Relaxed surfaces of HgWO4 (C2/c)

Miller indices refer to the conventional cell with roughly a = 11.4 Å, b = 6.0 Å, c = 5.1 Å, beta = 113.2°. A slab's termination, or an adsorbate's site, needn't be the most stable one. Unless it was free, the lattice is the bulk crystal's, which may come from another functional.

A (110) slab (8 Hg, 32 O and 8 W atoms), relaxed in r2SCAN+rVV10:
48
Lattice="6.4391 0 0 -2.872 9.5837 0 0 0 25.1112" pbc="T T F"
O 2.211 5.363 7.385
O 0.453 0.326 7.541
Hg -1.068 8.421 7.785
O 0.485 7.255 8.323
O 5.322 2.497 8.4
W 1.87 6.17 8.837
W 0.088 1.421 8.985
O 1.635 2.403 9.024
O 3.356 7.278 8.966
O 0.659 4.927 9.825
Hg -1.377 4.794 9.943
O 5.341 0.197 9.985
O 3.008 4.765 9.961
O -1.614 9.432 10.127
Hg 3.313 0.101 10.245
W 1.876 3.431 10.84
O 0.203 2.363 10.904
O 1.888 7.222 10.892
W 3.592 8.16 10.941
O 3.2 2.362 11.26
O -1.622 6.968 11.3
O 1.486 4.155 12.387
Hg 0.789 6.642 12.527
O 3.295 8.912 12.497
Hg 5.541 1.913 12.584
O 0.163 9.227 12.615
O 4.844 4.401 12.724
O 1.513 1.587 13.811
O 3.13 6.193 13.851
W 2.738 0.395 14.17
O 4.442 1.333 14.22
O -0.312 6.192 14.208
W 4.454 5.125 14.271
Hg 3.017 8.455 14.866
O -1.367 8.707 14.985
O 0.989 8.359 15.126
Hg 1.268 3.762 15.168
O 3.322 3.79 15.15
O -0.768 3.628 15.286
O 2.974 1.278 16.145
O -1.744 6.152 16.087
W -0.197 7.134 16.126
W 4.46 2.385 16.274
O 1.009 6.059 16.711
O 5.845 1.3 16.789
Hg 0.959 0.135 17.326
O -0.562 8.229 17.57
O 4.119 3.193 17.726

A (111) slab (8 Hg, 32 O and 8 W atoms), relaxed in r2SCAN+rVV10:
48
Lattice="6.4391 0 0 -0.9795 7.7952 0 0 0 27.2605" pbc="T T F"
O 5.461 3.267 7.3
O 2.884 6.563 8.017
O -0.744 6.243 8.158
O 0.08 1.051 8.735
Hg 1.653 5.137 8.8
W 4.419 7.209 8.82
Hg 2.13 1.062 8.9
O 4.186 1.204 8.905
W 5.311 2.849 8.942
O 3.995 3.869 9.514
O 0.505 3.657 9.635
O 4.3 6.765 10.5
O 0.968 6.892 10.584
O 5.643 2.291 11.143
O 2.094 1.962 11.26
W 0.835 3.044 11.813
O 1.932 4.639 11.874
Hg 3.985 4.684 11.99
Hg 4.469 0.879 12.071
O -0.399 4.828 12.143
W 0.683 6.43 12.25
O -0.568 7.516 12.784
O 2.318 7.223 12.949
O 0.63 2.604 13.488
O 3.699 2.633 13.772
O 1.031 5.809 14.312
O 3.917 5.516 14.476
W 2.666 6.602 15.011
O 4.728 0.409 15.117
Hg -0.14 4.358 15.189
Hg 0.343 0.553 15.27
O 2.396 0.598 15.386
W 3.493 2.193 15.447
O 2.234 3.275 16.001
O 5.124 2.946 16.118
O 2.381 6.14 16.677
O 5.488 6.267 16.761
O 3.823 1.58 17.625
O 0.334 1.367 17.746
W 5.456 2.388 18.318
O 0.143 4.032 18.356
Hg 2.198 4.175 18.361
W 5.369 5.823 18.441
Hg 2.675 0.1 18.461
O 4.249 4.186 18.525
O 4.093 6.789 19.103
O 0.464 6.469 19.244
O 5.306 1.97 19.96

A (010) slab (8 Hg, 32 O and 8 W atoms), relaxed in r2SCAN+rVV10:
48
Lattice="5.113 0 0 0.6208 10.4921 0 0 0 25.5703" pbc="T T F"
O 5.145 0.921 7.372
O 3.145 9.571 7.372
O 0.887 4.065 7.526
O 2.29 6.428 7.526
W 1.278 0 8.319
Hg 4.143 2.531 8.311
Hg 4.147 7.961 8.311
W 1.589 5.246 8.589
O 3.148 4.189 9.148
O 5.142 6.303 9.148
O 2.099 1.22 9.284
O 1.078 9.272 9.284
O 0.582 4.251 10.292
O 2.596 6.242 10.292
O 4.544 1.191 10.578
O 3.746 9.301 10.578
W 4.145 5.246 10.855
Hg 1.46 2.671 11.316
Hg 1.717 7.821 11.316
W 3.835 0 11.649
O 3.506 4.037 11.946
O 4.784 6.456 11.946
O 2.323 1.034 12.261
O 0.854 9.458 12.261
O 4.879 1.034 13.31
O 3.411 9.458 13.31
O 0.949 4.037 13.625
O 2.228 6.456 13.625
W 1.278 0 13.921
Hg 4.017 2.671 14.254
Hg 4.274 7.821 14.254
W 1.589 5.246 14.716
O 1.988 1.191 14.993
O 1.189 9.301 14.993
O 3.138 4.251 15.278
O 5.152 6.242 15.278
O 4.656 1.22 16.286
O 3.635 9.272 16.286
O 0.592 4.189 16.423
O 2.586 6.303 16.423
W 4.145 5.246 16.981
W 3.835 0 17.251
Hg 1.587 2.531 17.26
Hg 1.591 7.961 17.26
O 3.444 4.065 18.044
O 4.847 6.428 18.044
O 2.589 0.921 18.198
O 0.589 9.571 18.198

A (111) slab (12 Hg, 48 O and 12 W atoms), relaxed in r2SCAN+rVV10 with the first 24 atoms held:
72
Lattice="6.4391 0 0 -0.9795 7.7952 0 0 0 33.6358" pbc="T T F"
O 3.737 2.645 13.745
O 1.015 5.835 14.331
O 3.914 5.524 14.515
W 2.647 6.607 15.035
O 4.715 0.413 15.111
Hg 0.326 0.51 15.224
Hg -0.164 4.407 15.224
O 2.376 0.607 15.337
W 3.465 2.208 15.413
O 2.198 3.29 15.933
O 5.097 2.979 16.118
O 2.375 6.17 16.703
O 5.521 6.223 16.933
O 3.778 1.618 17.518
O 0.238 1.307 17.703
W 5.41 2.389 18.222
O 0.059 3.991 18.299
Hg 2.599 0.19 18.412
Hg 2.11 4.087 18.412
O 4.16 4.184 18.524
W 5.248 5.786 18.601
O 3.981 6.868 19.121
O 0.442 6.557 19.305
O 5.138 1.952 19.89
O 5.465 3.266 7.307
O 2.889 6.56 8.015
O -0.739 6.242 8.156
O 0.084 1.051 8.739
Hg 1.659 5.131 8.797
W 4.423 7.207 8.817
Hg 2.133 1.065 8.907
O 4.189 1.204 8.912
W 5.315 2.85 8.949
O 3.999 3.87 9.522
O 0.51 3.657 9.642
O 4.304 6.761 10.496
O 0.973 6.885 10.573
O 5.644 2.29 11.148
O 2.091 1.959 11.277
W 0.831 3.042 11.827
O 1.932 4.637 11.891
Hg 3.986 4.69 12.003
Hg 4.469 0.869 12.063
O -0.397 4.831 12.148
W 0.694 6.428 12.239
O -0.558 7.519 12.771
O 2.329 7.204 12.938
O 0.619 2.608 13.501
O 1.817 1.989 20.134
O 5.567 5.189 20.698
O 2.014 4.873 20.865
W 0.763 5.965 21.397
O 1.854 7.561 21.488
Hg 4.406 3.728 21.572
Hg 3.91 7.702 21.633
O -0.476 7.755 21.744
W 1.605 1.555 21.809
O 0.344 2.638 22.359
O 3.231 2.307 22.488
O 0.484 5.507 23.063
O 3.592 5.631 23.14
O 1.926 0.94 23.994
O 4.876 0.727 24.114
W 3.559 1.747 24.686
O 4.686 3.393 24.724
Hg 0.303 3.532 24.729
W 3.473 5.185 24.818
Hg -0.203 7.261 24.838
O 2.352 3.546 24.897
O 2.196 6.151 25.48
O 5.007 5.832 25.621
O 3.41 1.331 26.329
